Relaxed surfaces of Cs3K3Ge4O (P63mc)

Miller indices refer to the conventional cell with roughly a = 11.1 Å, c = 7.2 Å. A slab's termination, or an adsorbate's site, needn't be the most stable one. Unless it was free, the lattice is the bulk crystal's, which may come from another functional.

A (10-11) slab (12 Cs, 16 Ge, 12 K and 4 O atoms), relaxed in r2SCAN with the first 20 atoms held:
44
Lattice="10.8644 0 0 5.4322 11.982 0 0 0 26.8919" pbc="T T F"
Cs 9.02 6.457 11.282
Cs 12.709 6.457 11.282
Ge 5.432 4.17 11.728
K 2.159 2.007 12.037
K 8.706 2.007 12.037
K 5.432 7.745 12.236
O 10.864 8.507 12.163
Cs 9.02 10.426 12.876
Cs 12.709 10.426 12.876
Ge 10.864 3.874 14.016
K 5.432 11.053 14.352
K 3.274 4.809 14.551
K 7.591 4.809 14.551
Cs 10.864 7.917 14.854
Cs 5.432 1.577 15.13
O 10.864 10.804 15.075
Ge 1.287 2.122 15.397
Ge 9.577 2.122 15.397
Ge 4.145 8.049 15.447
Ge 6.72 8.049 15.447
Cs 10.864 4.124 8.039
Ge 5.432 11.025 8.206
K 5.432 6.478 8.569
K 2.925 0.451 8.659
K 7.94 0.451 8.659
Cs 10.864 8.898 9.2
O 10.864 6.264 9.383
Ge 4.15 3.459 9.625
Ge 6.714 3.459 9.625
Ge 6.762 9.563 9.754
Ge 14.967 9.563 9.754
Ge 5.432 11.422 10.891
Ge 5.432 1.667 10.97
Ge 10.864 4.028 16.615
Ge 5.432 6.309 16.858
Cs 9.022 11.116 17.073
Cs 12.707 11.116 17.073
Ge 5.432 8.812 17.557
K 10.864 0.325 17.911
O 5.432 1.324 17.938
K 8.423 6.868 18.062
K 13.306 6.868 18.062
Cs 3.52 2.981 18.586
Cs 7.345 2.981 18.586

A (11-21) slab (18 Cs, 24 Ge, 18 K and 6 O atoms), relaxed in r2SCAN with the first 28 atoms held:
66
Lattice="13.1559 0 0 -0.3023 13.1524 0 0 0 30.2442" pbc="T T F"
Ge 0.373 3.805 12.459
K 3.028 9.369 12.461
Ge 6.951 3.689 12.573
Cs 8.734 7.413 12.585
Ge 1.555 6.078 12.659
Cs 12.349 9.589 13.288
Ge 8.014 1.586 13.612
K 5.12 12.431 13.752
Cs 1.587 0.101 13.992
K 4.811 5.844 14.202
O 11.932 12.209 14.447
Ge 5.888 2.601 14.651
K 11.389 5.383 14.652
Ge 5.62 9.174 14.764
Cs 9.303 11.042 14.776
Ge 8.133 3.835 14.85
Cs 11.697 1.554 15.48
Ge 3.493 10.189 15.803
K 1.246 7.545 15.944
Cs 2.156 3.73 16.183
K 7.824 7.085 16.394
O 1.17 1.197 16.638
K 7.514 0.498 16.843
Ge 4.557 8.086 16.842
Ge 11.135 7.97 16.956
Ge 5.739 10.359 17.042
Cs -0.238 11.694 16.968
Cs 3.679 0.718 17.671
Ge 3.231 12.683 8.438
K 1.199 1.675 9.345
Cs 5.788 6.917 9.262
K 1.304 8.002 9.348
Ge 3.709 10.513 9.425
Cs 10.38 8.801 9.621
Ge 1.371 11.438 10.034
O 7.87 8.061 10.181
K 6.309 1.132 10.253
Ge 1.327 4.898 10.353
Cs 7.294 10.508 11.011
Ge 3.3 12.64 11.021
Ge 12.462 5.973 11.456
K 10.12 3.578 11.572
Cs 10.979 12.677 11.835
K 3.585 3.05 11.996
O 9.915 10.173 12.177
K 9.694 3.6 18.065
Ge 12.253 5.948 18.066
Cs 5.821 4.203 18.33
K 9.093 10.136 18.636
K 2.372 9.559 18.945
O 3.241 3.25 19.036
Ge 10.058 6.912 19.028
Ge 10.07 0.243 19.071
Cs 0.544 2.196 19.143
Ge 12.264 8.249 19.255
Ge 8.005 1.483 20.023
Cs 2.911 5.758 19.957
K 5.96 11.803 20.217
Cs 6.497 7.546 20.65
Ge 10.342 1.838 21.048
O 5.617 5.152 21.064
K 11.654 5.108 21.199
K 11.645 11.383 21.204
Cs 4.392 2.642 21.411
Ge 8.776 12.84 21.469
Cs 7.683 4.171 22.483
